Relaxed structures from a DFT study of an O vacancy near the interface of amorphous SiO2 on amorphous InGaZnO4

They can include metastable forms and reference structures, such as a clean host or a free molecule. Learned potentials proposed many of the starting structures, and made any amorphous part.

A reaction's end (Ga20H2In20O149Si35Zn20, charge +2), relaxed in r2SCAN:
246
Lattice="11 0 0 0 11 0 0 0 26.3236" pbc="T T T"
H 3.841 7.344 0.113
Si 9.349 10.128 0.06
O 7.665 9.981 0.205
O 9.836 0.582 0.379
O 6.765 1.851 0.39
O 1.329 7.551 0.444
Zn 8.864 2.162 0.555
O 4.787 3.761 0.633
Zn 0.359 5.727 0.619
Ga 6.261 0.143 0.74
O 2.242 2.501 0.704
O 2.255 10.455 0.776
O 9.44 6.082 0.89
O 6.451 7.5 1.023
O 9.964 9.082 1.168
In 5.873 5.537 1.415
H 3.014 7.595 1.73
In 8.524 7.641 1.743
Zn 3.008 3.85 1.944
Ga 0.715 8.689 1.886
In 1.914 0.967 2.151
O 8.999 3.209 2.167
O 0.992 4.679 2.18
O 2.956 8.13 2.53
O 5.973 10.706 2.478
O 4.197 5.282 2.735
Zn 4.608 9.29 2.755
Ga 10.653 3.528 2.858
O 10.957 7.42 3.078
O 0.789 10.154 3.059
O 0.377 1.892 3.249
O 5.888 2.68 3.174
O 3.065 2.444 3.446
Zn 7.769 2.445 3.389
O 3.438 10.762 3.405
O 6.826 5.469 3.477
O 8.107 8.555 3.524
Ga 5.398 4.294 3.87
Zn 0.751 5.82 3.907
Zn 3.691 6.848 3.922
Zn 7.357 10.268 3.875
In 4.951 1.067 4.07
O 8.455 0.833 4.23
O 5.099 8.127 4.313
Ga 2.058 10.028 4.374
O 10.338 4.433 4.495
Zn 6.771 7.298 4.606
In 10.513 0.635 4.671
In 9.85 8.081 4.745
O 2.328 6.073 4.979
Ga 2.505 2.192 5.202
In 8.389 4.843 5.315
O 6.125 10.797 5.306
O 1.64 0.55 5.469
O 7.181 3.183 5.534
O 4.718 4.593 5.521
O 8.361 6.843 5.539
O 10.553 9.778 5.608
O 2.593 8.909 5.651
O 4.183 1.823 5.925
O 0.061 6.939 6.1
Zn 5.058 9.22 6.062
O 10.016 1.851 6.32
O 1.799 3.529 6.278
In 7.848 1.249 6.383
Zn 10.826 3.624 6.433
Ga 3.086 4.943 6.378
Ga 1.783 7.475 6.508
Ga 5.596 3.547 6.833
O 6.199 7.941 7.064
O 9.385 4.778 7.257
In 2.017 10.425 7.368
O 8.212 10.475 7.399
O 2.948 6.396 7.459
Zn 10.066 9.74 7.525
O 6.087 1.842 7.611
Ga 10.059 6.527 7.631
O 4.19 10.124 7.585
Ga 4.468 0.949 7.704
O 6.557 4.919 7.708
O 3.927 3.884 7.92
Ga 7.507 8.858 7.936
O 9.193 8.055 8.144
O 1.452 8.552 8.137
O 2.702 1.246 8.231
Zn 10.275 1.578 8.385
O 0.262 10.934 8.437
O 8.434 2.229 8.462
Ga 2.336 3.001 8.519
Zn 5.697 6.636 8.462
Ga 7.926 4.046 8.645
O 0.485 3.192 8.752
O 0.395 6.036 8.823
In 2.273 6.969 9.428
Ga 6.774 1.505 9.455
O 4.316 7.654 9.528
O 5.008 0.717 9.684
O 6.877 9.163 9.653
Ga 10.754 4.586 9.765
In 4.774 9.614 9.841
O 6.584 3.33 9.947
Zn 4.8 4.112 9.911
O 8.929 4.96 9.917
Zn 0.858 9.677 10.054
O 3.089 3.039 10.278
O 6.28 6.164 10.45
O 3.485 5.557 10.602
O 2.803 10.139 10.739
O 7.638 0.757 10.887
O 10.283 10.443 10.873
In 3.097 1.137 11.032
In 8.343 9.725 11.012
O 1.35 8.025 11.077
Ga 7.921 5.887 11.248
O 9.749 2.603 11.425
O 0.53 4.987 11.379
Ga 4.765 6.754 11.359
Zn 2.358 4.287 11.582
O 8.957 7.344 11.683
Ga 10.555 0.984 11.888
In 7.715 2.674 11.884
O 1.253 1.68 12.003
O 4.766 8.561 12.032
O 5.667 2.557 12.358
In 0.125 6.949 12.376
O 7.595 4.675 12.599
Zn 10.534 3.896 12.678
In 2.688 8.97 12.756
O 7.592 9.531 12.931
O 3.576 1.135 13.089
O 4.565 5.77 13.091
O 9.897 0.114 13.44
O 2.186 6.911 13.387
O 2.458 4.215 13.502
Si 5.084 1.575 13.55
Zn 8.51 7.917 13.591
Ga 5.754 9.235 13.551
O 5.917 0.18 13.652
O 10.215 5.563 13.676
O 10.405 8.45 13.701
O 1.357 10.228 13.729
Zn 7.886 0.236 13.934
In 5.943 4.259 13.929
Si 3.115 5.676 13.92
In 1.893 2.089 14.04
O 8.2 2.162 14.062
Si 10.831 9.946 14.149
O 10.839 2.728 14.17
O 6.597 7.74 14.372
O 4.065 9.236 14.507
O 5.073 2.569 14.797
Si 9.456 2.616 15.023
Si 9.754 5.529 15.228
O 8.637 6.718 15.421
O 3.437 5.709 15.501
O 9.098 4.098 15.581
O 6.37 5.314 15.572
Si 6.977 6.764 15.626
O 10.405 10.091 15.722
O 2.077 2.087 16.017
Si 4.043 9.729 16.074
O 0.039 5.791 16.151
O 5.391 10.608 16.238
O 9.727 1.614 16.255
O 7.909 10.826 16.369
O 2.744 10.582 16.472
Si 9.518 0.062 16.655
Si 3.598 5.156 17.025
O 6.624 7.471 17.029
O 4.404 3.781 17.07
O 4.192 8.511 17.111
Si 6.523 0.221 17.188
Si 2.468 1.046 17.155
O 6.32 1.815 17.351
O 2.096 4.978 17.625
Si 0.597 5.577 17.642
Si 4.98 2.558 17.923
Si 5.242 7.549 17.875
O 3.801 1.449 18.007
O 4.449 6.156 17.982
O 1.273 0.923 18.239
O 9.888 10.809 18.195
O 0.624 7.052 18.317
O 10.596 4.612 18.481
O 6.52 10.553 18.66
Si 10.912 0.74 19.058
O 10.097 2.12 19.287
O 5.741 8.119 19.319
O 5.409 3.113 19.398
O 2.67 8.187 19.614
Si 10.364 3.633 19.741
Si 1.242 7.428 19.744
Si 5.925 9.651 19.852
O 4.424 10.048 20.339
O 3.144 3.945 20.402
O 0.245 0.062 20.481
Si 4.731 3.868 20.636
O 1.483 6.073 20.585
O 0.249 8.419 20.551
O 0.668 3.586 20.681
O 9.136 4.171 20.688
O 5.209 5.409 20.834
Si 3.4 8.919 20.867
Si 1.84 4.588 21.074
O 6.837 9.823 21.172
Si 0.669 9.776 21.342
O 2.249 9.693 21.702
O 4.112 7.753 21.77
O 5.026 3.072 22.017
Si 5.045 6.462 22.042
Si 8.889 3.982 22.265
O 6.554 6.949 22.338
O 7.607 3.06 22.553
O 2.022 4.7 22.68
Si 6.829 10.407 22.691
O 6.133 0.86 22.82
O 8.962 8.065 22.795
O 10.915 9.842 22.759
Si 6.163 2.457 22.969
O 10.235 3.446 22.98
O 8.613 5.424 23.059
O 8.398 10.636 23.075
Si 7.909 6.912 23.158
O 4.441 5.656 23.355
Si 9.493 9.496 23.377
O 6.142 9.372 23.716
Si 3.002 5.086 23.883
O 5.825 2.887 24.506
Si 10.653 3.42 24.546
O 2.386 6.365 24.711
O 0.845 2.361 24.781
O 3.069 3.746 24.817
O 7.621 6.964 24.774
O 2.829 9.097 25.016
O 9.688 9.405 24.98
O 3.102 0.953 25.079
O 10.958 4.917 25.167
O 9.218 3.132 25.281
Si 2.347 2.393 25.401
In 8.758 5.248 25.467
In 6.364 8.54 25.511
Si 2.564 7.632 25.674
Si 3.236 10.492 25.819
Si 6.018 3.195 26.071
O 4.848 10.237 26.227
O 7.03 4.476 26.318

A reaction's end (Ga20H2In20O149Si35Zn20, charge +2), relaxed in r2SCAN:
246
Lattice="11 0 0 0 11 0 0 0 26.3236" pbc="T T T"
Si 9.406 10.134 0.083
O 7.718 10.02 0.192
O 9.906 0.591 0.378
O 6.842 1.857 0.358
O 1.171 7.583 0.394
H 3.896 7.496 0.506
Zn 8.918 2.163 0.59
O 4.853 3.739 0.611
Ga 6.312 0.169 0.742
O 2.25 2.57 0.724
Zn 0.314 5.665 0.668
O 2.286 10.55 0.783
O 9.419 6.052 0.877
O 6.475 7.479 0.969
H 3.404 7.694 1.07
O 9.981 9.081 1.195
In 5.905 5.501 1.371
In 8.594 7.609 1.814
Zn 2.862 3.914 2.033
Ga 0.696 8.657 2.057
In 1.88 1.021 2.192
O 8.949 3.207 2.201
O 0.919 4.719 2.253
O 6.001 10.748 2.468
O 4.116 5.321 2.646
O 2.498 8.354 2.777
Zn 4.612 9.365 2.791
Ga 10.576 3.557 2.929
O 10.72 7.401 3.122
O 0.678 10.256 3.109
O 5.862 2.709 3.177
O 0.362 1.957 3.288
O 3.444 10.844 3.343
O 6.741 5.471 3.397
O 3.043 2.511 3.49
Zn 7.744 2.469 3.477
O 8.017 8.56 3.525
Zn 3.457 6.895 3.709
Ga 5.285 4.325 3.806
Zn 7.341 10.298 3.899
Zn 0.597 5.869 4.036
In 4.946 1.101 4.084
O 4.966 8.078 4.195
Ga 2.144 9.818 4.175
O 8.461 0.828 4.286
Zn 6.657 7.262 4.463
O 10.239 4.446 4.56
In 10.568 0.58 4.664
In 9.702 8.106 4.85
O 2.271 6.074 4.965
Ga 2.486 2.164 5.234
O 6.02 10.719 5.27
O 1.685 0.499 5.407
O 7.185 3.131 5.527
O 4.713 4.61 5.497
In 8.294 4.855 5.462
O 8.199 6.846 5.523
O 2.586 8.933 5.687
O 10.481 9.764 5.685
O 4.207 1.876 5.946
Zn 4.963 9.169 6.039
O 0.019 6.932 6.106
O 10.073 1.823 6.334
O 1.801 3.528 6.308
Ga 3.079 4.96 6.34
In 7.922 1.261 6.426
Zn 10.817 3.618 6.43
Ga 1.76 7.483 6.506
Ga 5.551 3.489 6.795
O 6.124 7.936 7.067
O 9.399 4.786 7.302
In 1.982 10.427 7.292
O 2.915 6.386 7.449
O 8.166 10.468 7.431
O 6.101 1.799 7.613
O 6.583 4.874 7.637
Zn 10.027 9.754 7.599
O 4.168 10.105 7.606
Ga 4.468 0.92 7.707
Ga 10.074 6.531 7.684
O 3.946 3.897 7.917
Ga 7.449 8.844 7.921
O 9.145 8.039 8.127
O 1.432 8.55 8.138
O 2.694 1.245 8.19
Zn 10.312 1.59 8.405
Zn 5.684 6.595 8.435
O 8.456 2.227 8.464
Ga 2.345 3.002 8.488
O 0.271 10.932 8.453
Ga 7.915 4.031 8.66
O 0.496 3.195 8.767
O 0.39 6.041 8.87
Ga 6.763 1.488 9.449
In 2.275 6.967 9.426
O 4.316 7.629 9.524
O 4.994 0.711 9.693
O 6.86 9.146 9.654
Ga 10.754 4.568 9.786
In 4.756 9.598 9.815
O 6.577 3.318 9.936
Zn 4.789 4.097 9.898
O 8.927 4.936 9.933
Zn 0.877 9.675 10.041
O 3.084 3.027 10.261
O 6.287 6.143 10.426
O 3.485 5.544 10.602
O 2.809 10.13 10.749
O 7.642 0.753 10.875
O 10.289 10.423 10.881
In 3.107 1.129 11.027
In 8.342 9.719 10.989
O 1.358 8.021 11.081
Ga 7.924 5.884 11.248
Ga 4.773 6.742 11.341
O 9.762 2.587 11.432
O 0.536 4.974 11.394
Zn 2.363 4.27 11.577
O 8.967 7.335 11.681
Ga 10.569 0.965 11.893
In 7.727 2.669 11.874
O 1.265 1.666 12.007
O 4.778 8.545 12.025
O 5.685 2.553 12.358
In 0.138 6.943 12.379
O 7.606 4.669 12.597
Zn 10.539 3.886 12.687
In 2.704 8.961 12.748
O 7.608 9.531 12.915
O 3.594 1.134 13.086
O 4.585 5.764 13.083
O 2.202 6.904 13.386
O 9.919 0.106 13.457
Si 5.102 1.569 13.547
O 2.479 4.208 13.5
Ga 5.774 9.227 13.532
Zn 8.528 7.921 13.582
O 5.937 0.176 13.65
O 10.232 5.558 13.683
O 10.421 8.442 13.716
O 1.379 10.214 13.737
Zn 7.907 0.235 13.921
In 5.959 4.255 13.928
Si 3.135 5.671 13.911
In 1.912 2.085 14.037
O 8.222 2.16 14.069
O 10.86 2.726 14.178
Si 10.855 9.937 14.163
O 6.627 7.739 14.366
O 4.097 9.232 14.5
O 5.095 2.562 14.797
Si 9.477 2.614 15.029
Si 9.776 5.527 15.236
O 8.661 6.715 15.432
O 3.461 5.713 15.493
O 9.124 4.096 15.594
O 6.388 5.316 15.569
Si 7.003 6.763 15.621
O 10.443 10.092 15.741
O 2.097 2.088 16.017
Si 4.08 9.728 16.063
O 0.063 5.795 16.158
O 5.428 10.606 16.24
O 9.756 1.618 16.266
O 7.948 10.824 16.379
O 2.782 10.584 16.457
Si 9.554 0.067 16.667
Si 3.631 5.164 17.014
O 6.653 7.475 17.024
Si 2.505 1.043 17.144
O 4.432 3.786 17.057
O 4.22 8.512 17.105
Si 6.56 0.225 17.185
O 6.355 1.82 17.349
O 2.133 4.99 17.627
Si 0.64 5.601 17.641
Si 5.01 2.563 17.907
Si 5.272 7.554 17.867
O 3.838 1.45 17.995
O 4.481 6.159 17.979
O 1.327 0.901 18.245
O 9.924 10.834 18.215
O 0.681 7.085 18.301
O 10.65 4.654 18.512
O 6.564 10.563 18.661
Si 10.966 0.753 19.066
O 10.192 2.153 19.299
O 5.77 8.127 19.313
O 5.421 3.128 19.385
O 2.723 8.232 19.603
Si 1.293 7.475 19.725
Si 10.43 3.665 19.763
Si 5.981 9.654 19.849
O 4.492 10.067 20.363
O 0.298 0.097 20.503
O 3.185 3.998 20.463
O 0.298 8.464 20.535
Si 4.778 3.89 20.632
O 1.533 6.135 20.587
O 0.712 3.659 20.739
O 9.176 4.168 20.692
O 5.285 5.423 20.821
Si 3.459 8.938 20.866
Si 1.886 4.666 21.114
O 6.914 9.801 21.16
Si 0.727 9.804 21.348
O 2.308 9.7 21.715
O 4.162 7.757 21.762
O 5.085 3.087 22.003
Si 5.126 6.487 22.017
Si 8.94 3.985 22.269
O 6.633 6.987 22.295
O 7.662 3.069 22.577
O 2.073 4.854 22.725
Si 6.895 10.407 22.669
O 6.195 0.858 22.754
O 9.049 8.083 22.777
O 10.993 9.851 22.781
Si 6.213 2.449 22.949
O 10.283 3.463 22.999
O 8.672 5.441 23.037
Si 7.985 6.936 23.122
O 8.461 10.643 23.07
O 4.542 5.683 23.349
Si 9.56 9.513 23.386
O 6.199 9.392 23.71
Si 3.118 5.126 23.903
O 5.844 2.836 24.483
Si 10.732 3.457 24.557
O 7.699 6.989 24.733
O 0.936 2.409 24.762
O 3.145 3.796 24.825
O 2.629 6.425 24.85
O 9.747 9.411 24.991
O 3.183 1.02 25.103
O 0.043 4.972 25.147
O 2.867 9.132 25.077
O 9.327 3.163 25.335
Si 2.414 2.452 25.43
In 8.792 5.26 25.427
In 6.497 8.564 25.498
Si 2.268 7.758 25.594
Si 3.296 10.578 25.874
Si 6.072 3.184 26.037
O 7.059 4.488 26.219
O 4.889 10.259 26.232

A reaction's end (Ga20H2In20O149Si35Zn20, charge +2), relaxed in r2SCAN:
246
Lattice="11 0 0 0 11 0 0 0 26.3236" pbc="T T T"
O 7.643 10.011 0.108
Si 9.35 10.094 0.07
O 6.777 1.886 0.281
O 9.81 0.558 0.395
H 3.822 7.347 0.365
O 1.247 7.522 0.439
O 4.481 10.555 0.383
Zn 8.872 2.16 0.552
O 4.768 3.752 0.591
Zn 0.395 5.705 0.582
Ga 6.355 0.2 0.723
O 2.213 2.47 0.657
O 1.848 10.493 0.665
O 9.476 5.974 0.957
O 6.606 7.455 1.01
O 9.906 9.044 1.19
H 4.16 10.51 1.331
In 5.881 5.548 1.407
Zn 3.018 3.801 1.894
In 8.658 7.512 1.966
Ga 0.682 8.643 1.962
In 1.744 0.977 2.132
O 8.963 3.183 2.173
O 0.989 4.698 2.183
O 6.22 10.854 2.471
O 4.187 5.245 2.673
Ga 10.61 3.591 2.849
O 2.307 8.238 2.873
O 3.551 10.685 3.019
O 10.644 7.401 3.11
O 0.676 10.254 3.111
O 5.918 2.732 3.177
Zn 5.115 9.389 3.23
O 0.343 1.983 3.284
O 3.067 2.381 3.404
Zn 7.789 2.435 3.472
O 6.871 5.482 3.47
Zn 3.432 6.844 3.56
O 8.012 8.557 3.643
In 4.883 1.113 3.933
Ga 5.413 4.354 3.85
Zn 0.671 5.9 3.909
Ga 2.245 9.737 4.032
Zn 7.459 10.337 4.042
O 4.982 7.821 4.227
O 8.515 0.865 4.396
O 10.301 4.474 4.496
In 10.664 0.577 4.678
Zn 6.707 7.266 4.754
O 2.294 6.08 4.94
In 9.781 8.158 4.878
O 5.725 10.445 4.984
Ga 2.558 2.173 5.203
O 1.82 0.484 5.306
In 8.383 4.877 5.352
O 7.252 3.167 5.547
O 4.771 4.619 5.51
O 2.687 8.958 5.649
O 8.341 6.86 5.658
O 10.641 9.779 5.73
O 4.305 1.88 5.877
O 0.075 6.96 6.103
Zn 4.791 9.038 6.09
O 1.867 3.543 6.243
Ga 3.12 4.982 6.295
O 10.229 1.853 6.351
Zn 10.895 3.682 6.372
In 8.1 1.395 6.507
Ga 1.82 7.496 6.456
Ga 5.606 3.487 6.79
O 6.141 7.89 6.992
O 8.169 10.411 7.148
In 1.983 10.445 7.218
O 9.443 4.784 7.268
O 2.974 6.401 7.418
O 6.164 1.767 7.601
Ga 10.07 6.561 7.634
Zn 10.033 9.785 7.603
O 4.19 10.111 7.636
Ga 4.499 0.924 7.656
O 6.603 4.876 7.665
Ga 7.458 8.852 7.833
O 3.997 3.893 7.908
O 2.718 1.275 8.076
O 9.157 8.077 8.148
O 1.504 8.575 8.099
Zn 10.435 1.648 8.435
Zn 5.706 6.581 8.426
O 0.305 10.944 8.443
O 8.542 2.24 8.477
Ga 2.414 3.014 8.489
Ga 7.969 4.045 8.639
O 0.576 3.249 8.763
O 0.399 6.101 8.841
In 2.308 6.987 9.389
Ga 6.741 1.489 9.468
O 4.357 7.639 9.503
O 6.877 9.233 9.549
O 4.98 0.742 9.684
Ga 10.799 4.625 9.752
In 4.762 9.618 9.794
O 6.622 3.32 9.924
Zn 4.833 4.111 9.877
O 8.966 4.943 9.922
Zn 0.923 9.68 10.018
O 3.134 3.022 10.26
O 6.315 6.157 10.418
O 3.514 5.553 10.572
O 2.837 10.143 10.756
O 10.316 10.412 10.85
O 7.665 0.741 10.852
In 8.37 9.687 10.935
In 3.157 1.138 11.059
O 1.394 8.022 11.06
Ga 7.952 5.887 11.232
Ga 4.795 6.749 11.328
O 9.794 2.571 11.413
O 0.571 4.981 11.376
Zn 2.4 4.282 11.559
O 8.985 7.35 11.645
Ga 10.601 0.95 11.869
In 7.761 2.671 11.856
O 1.296 1.657 12.003
O 4.799 8.547 12.019
O 5.718 2.524 12.343
In 0.169 6.941 12.358
O 7.623 4.67 12.575
Zn 10.575 3.876 12.662
In 2.729 8.961 12.75
O 7.612 9.523 12.854
O 3.627 1.134 13.114
O 4.607 5.765 13.067
O 9.942 0.093 13.425
O 2.224 6.903 13.374
O 2.503 4.209 13.484
Ga 5.795 9.226 13.531
Si 5.143 1.568 13.558
O 10.229 5.552 13.645
Zn 8.544 7.925 13.556
O 5.965 0.167 13.679
O 10.434 8.43 13.685
O 1.392 10.2 13.739
Zn 7.938 0.232 13.829
In 5.992 4.268 13.92
Si 3.159 5.671 13.902
In 1.93 2.091 14.035
O 8.247 2.148 14.035
Si 10.863 9.922 14.147
O 10.88 2.718 14.164
O 6.674 7.762 14.372
O 4.126 9.228 14.508
O 5.152 2.576 14.793
Si 9.493 2.594 15.011
Si 9.791 5.512 15.206
O 8.688 6.705 15.431
O 3.485 5.716 15.482
O 9.135 4.08 15.564
O 6.402 5.338 15.56
Si 7.034 6.777 15.63
O 10.408 10.06 15.71
O 2.128 2.093 16.01
O 0.096 5.767 16.106
Si 4.099 9.718 16.076
O 9.754 1.58 16.236
O 5.439 10.595 16.295
O 2.798 10.581 16.443
O 7.941 10.793 16.477
Si 9.549 0.034 16.669
O 4.428 3.779 17.038
Si 3.65 5.171 17.009
O 6.673 7.489 17.03
Si 2.529 1.04 17.133
O 4.218 8.492 17.111
Si 6.556 0.215 17.261
O 6.364 1.818 17.388
O 2.15 5.035 17.621
Si 0.635 5.589 17.608
Si 5.012 2.574 17.913
Si 5.289 7.551 17.875
O 3.851 1.45 17.995
O 4.523 6.142 17.976
O 1.352 0.898 18.226
O 9.979 10.774 18.195
O 0.585 7.062 18.288
O 10.66 4.594 18.439
O 6.513 10.588 18.762
Si 10.992 0.727 19.037
O 10.178 2.107 19.222
O 5.761 8.124 19.328
O 5.391 3.169 19.383
O 2.617 8.152 19.62
Si 10.432 3.612 19.693
Si 1.156 7.454 19.731
Si 5.884 9.646 19.908
O 4.359 10.014 20.333
O 3.18 4.185 20.42
O 0.328 0.114 20.487
O 0.179 8.489 20.505
Si 4.753 3.936 20.629
O 9.157 4.098 20.592
O 1.311 6.119 20.622
O 0.723 3.587 20.664
O 5.387 5.414 20.89
Si 3.357 8.87 20.872
Si 1.812 4.672 21.098
Si 0.651 9.799 21.343
O 6.708 9.764 21.3
O 2.214 9.617 21.745
O 4.098 7.705 21.75
O 4.969 3.052 21.972
Si 5.076 6.464 22.074
Si 8.867 3.934 22.16
O 7.569 3.034 22.455
O 6.527 7.057 22.472
O 1.982 4.791 22.707
O 8.991 8.075 22.735
O 10.862 9.92 22.74
O 6.072 0.867 22.848
Si 6.73 10.398 22.799
Si 6.123 2.469 22.922
O 10.188 3.395 22.923
O 8.614 5.404 22.856
Si 7.988 6.873 23.076
O 8.308 10.587 23.159
O 4.444 5.625 23.347
Si 9.473 9.499 23.38
Si 3.007 5.082 23.906
O 5.999 9.498 23.951
O 5.805 2.955 24.442
Si 10.611 3.404 24.484
O 0.79 2.342 24.737
O 7.818 6.89 24.714
O 3.051 3.687 24.758
O 2.497 6.314 24.856
O 2.971 0.902 24.987
O 9.691 9.369 24.982
O 10.94 4.897 25.106
O 2.895 9.04 25.134
O 9.191 3.112 25.252
Si 2.287 2.373 25.352
In 8.793 5.208 25.53
In 6.618 8.385 25.488
Si 2.598 7.58 25.849
Si 2.946 10.515 25.831
Si 5.997 3.228 26.011
O 6.992 4.518 26.266

A reaction's end (Ga20H2In20O149Si35Zn20, charge +2), relaxed in r2SCAN:
246
Lattice="11 0 0 0 11 0 0 0 26.3236" pbc="T T T"
O 7.682 10.032 0.108
Si 9.36 10.108 0.058
O 6.809 1.893 0.34
O 9.886 0.548 0.408
H 3.789 7.386 0.388
Zn 8.901 2.131 0.524
O 1.249 7.556 0.459
O 4.804 3.769 0.593
Zn 0.386 5.708 0.595
Ga 6.304 0.184 0.673
O 2.253 2.473 0.673
O 2.31 10.4 0.792
O 9.462 6.027 0.908
O 6.524 7.508 1.029
O 9.883 9.051 1.202
In 5.875 5.571 1.357
Zn 3.046 3.816 1.89
In 8.563 7.537 1.877
Ga 0.596 8.63 1.953
In 1.907 0.94 2.116
H 2.937 8.74 2.109
O 9.036 3.16 2.153
O 1.016 4.69 2.183
O 6.201 10.905 2.453
O 4.216 5.263 2.676
Ga 10.68 3.528 2.835
O 2.448 8.26 2.798
O 10.737 7.384 3.112
O 0.718 10.198 3.078
O 5.948 2.752 3.174
Zn 5.122 9.462 3.193
O 3.545 10.699 3.249
O 0.441 1.925 3.264
O 3.121 2.402 3.412
Zn 7.809 2.422 3.382
O 6.895 5.504 3.479
O 8.044 8.552 3.61
Zn 3.548 6.814 3.683
Ga 5.446 4.367 3.845
Zn 0.681 5.838 3.918
In 4.946 1.139 3.979
Zn 7.49 10.34 3.963
O 5.023 7.905 4.234
Ga 2.188 9.87 4.189
O 8.518 0.883 4.36
O 10.33 4.42 4.484
In 10.636 0.599 4.661
Zn 6.737 7.284 4.745
In 9.795 8.132 4.84
O 2.303 6.089 4.931
O 5.833 10.492 5.018
Ga 2.555 2.17 5.182
In 8.402 4.86 5.29
O 1.777 0.485 5.361
O 4.764 4.625 5.498
O 7.231 3.183 5.567
O 8.364 6.843 5.639
O 2.666 8.921 5.657
O 10.627 9.778 5.676
O 4.279 1.871 5.897
O 0.07 6.942 6.091
Zn 4.85 9.092 6.075
O 1.855 3.538 6.219
O 10.202 1.843 6.347
Ga 3.115 4.966 6.305
Zn 10.885 3.665 6.402
In 8.069 1.395 6.487
Ga 1.796 7.485 6.484
Ga 5.612 3.513 6.794
O 6.16 7.909 6.992
O 9.418 4.777 7.247
O 8.183 10.439 7.187
In 1.999 10.44 7.283
O 2.951 6.386 7.425
O 6.152 1.786 7.603
Ga 10.044 6.55 7.614
Zn 10.043 9.783 7.565
O 4.186 10.122 7.62
Ga 4.493 0.94 7.67
O 6.574 4.899 7.691
Ga 7.469 8.87 7.845
O 3.977 3.894 7.897
O 2.712 1.274 8.119
O 9.163 8.082 8.125
O 1.485 8.568 8.108
Zn 10.403 1.637 8.44
Zn 5.706 6.606 8.432
O 0.289 10.94 8.45
O 8.524 2.249 8.47
Ga 2.399 3.019 8.496
Ga 7.956 4.057 8.632
O 0.556 3.252 8.743
O 0.386 6.099 8.819
In 2.294 6.984 9.399
Ga 6.745 1.502 9.46
O 4.344 7.649 9.495
O 6.878 9.225 9.564
O 4.982 0.742 9.681
Ga 10.786 4.632 9.744
In 4.766 9.621 9.809
O 6.616 3.328 9.925
Zn 4.831 4.121 9.88
O 8.956 4.963 9.908
Zn 0.893 9.685 10.04
O 3.125 3.036 10.26
O 6.308 6.171 10.427
O 3.507 5.561 10.572
O 2.822 10.147 10.743
O 7.654 0.75 10.849
O 10.299 10.43 10.865
In 3.134 1.143 11.043
In 8.354 9.708 10.963
O 1.379 8.028 11.06
Ga 7.946 5.892 11.235
Ga 4.787 6.756 11.334
O 9.779 2.584 11.409
O 0.56 4.995 11.365
Zn 2.387 4.291 11.558
O 8.978 7.355 11.657
Ga 10.582 0.967 11.886
In 7.748 2.666 11.866
O 1.28 1.673 11.994
O 4.791 8.561 12.007
O 5.698 2.546 12.335
In 0.157 6.955 12.365
O 7.624 4.671 12.575
Zn 10.558 3.895 12.653
In 2.717 8.972 12.746
O 7.612 9.535 12.886
O 3.607 1.142 13.096
O 4.595 5.771 13.065
O 9.925 0.108 13.441
O 2.216 6.913 13.37
Si 5.121 1.578 13.541
O 2.489 4.218 13.48
Ga 5.782 9.237 13.527
O 5.95 0.18 13.643
Zn 8.536 7.931 13.568
O 10.242 5.564 13.656
O 10.43 8.446 13.697
O 1.382 10.222 13.724
Zn 7.917 0.23 13.917
In 5.98 4.268 13.912
Si 3.147 5.678 13.9
In 1.918 2.1 14.031
O 8.23 2.16 14.041
O 10.865 2.733 14.149
Si 10.859 9.941 14.152
O 6.638 7.754 14.356
O 4.1 9.239 14.491
O 5.125 2.578 14.781
Si 9.483 2.618 15.004
Si 9.784 5.531 15.211
O 8.67 6.722 15.407
O 3.471 5.714 15.479
O 9.123 4.101 15.559
O 6.397 5.329 15.552
Si 7.013 6.776 15.612
O 10.432 10.09 15.723
O 2.102 2.093 16.006
O 0.069 5.788 16.136
Si 4.078 9.734 16.059
O 9.758 1.617 16.236
O 5.423 10.617 16.227
O 2.776 10.587 16.448
O 7.938 10.834 16.365
Si 9.546 0.07 16.652
O 4.432 3.784 17.042
Si 3.634 5.164 17.005
O 6.659 7.484 17.013
Si 2.496 1.047 17.139
O 4.225 8.515 17.094
Si 6.551 0.228 17.184
O 6.347 1.822 17.348
O 2.134 4.99 17.606
Si 0.635 5.592 17.628
Si 5.002 2.567 17.908
Si 5.278 7.557 17.863
O 3.829 1.453 17.989
O 4.49 6.16 17.962
O 1.306 0.916 18.224
O 9.913 10.832 18.195
O 0.668 7.071 18.289
O 10.64 4.635 18.481
O 6.547 10.559 18.656
Si 10.948 0.756 19.054
O 10.153 2.147 19.279
O 5.775 8.125 19.307
O 5.408 3.134 19.381
O 2.707 8.202 19.601
Si 10.405 3.66 19.744
Si 1.272 7.455 19.723
Si 5.963 9.653 19.853
O 4.465 10.048 20.348
O 3.158 3.984 20.439
O 0.284 0.09 20.481
O 0.275 8.454 20.513
Si 4.747 3.878 20.634
O 1.496 6.108 20.578
O 0.691 3.628 20.708
O 9.16 4.187 20.672
O 5.252 5.408 20.841
Si 3.433 8.92 20.866
Si 1.856 4.639 21.106
O 6.883 9.825 21.167
Si 0.7 9.793 21.331
O 2.279 9.695 21.695
O 4.136 7.745 21.762
O 5.046 3.048 21.991
Si 5.074 6.461 22.047
Si 8.908 3.984 22.248
O 6.582 6.955 22.335
O 7.629 3.055 22.517
O 2.028 4.795 22.713
O 10.944 9.848 22.746
Si 6.861 10.394 22.694
O 6.17 0.85 22.821
O 9.004 8.058 22.793
Si 6.189 2.449 22.943
O 10.248 3.437 22.963
O 8.633 5.42 23.05
O 8.426 10.617 23.101
Si 7.94 6.914 23.151
O 4.47 5.653 23.36
Si 9.535 9.487 23.387
O 6.159 9.355 23.703
Si 3.044 5.077 23.922
O 5.846 2.907 24.469
Si 10.671 3.411 24.527
O 0.853 2.338 24.758
O 3.103 3.674 24.762
O 7.658 6.969 24.766
O 2.509 6.287 24.894
O 9.758 9.391 24.988
O 3.092 0.894 25.066
O 10.986 4.908 25.143
O 2.899 9.017 25.072
O 9.24 3.13 25.271
Si 2.359 2.346 25.367
In 8.791 5.256 25.458
In 6.415 8.547 25.512
Si 2.586 7.599 25.826
Si 3.278 10.446 25.825
Si 6.045 3.22 26.029
O 4.897 10.251 26.213
O 7.035 4.516 26.273
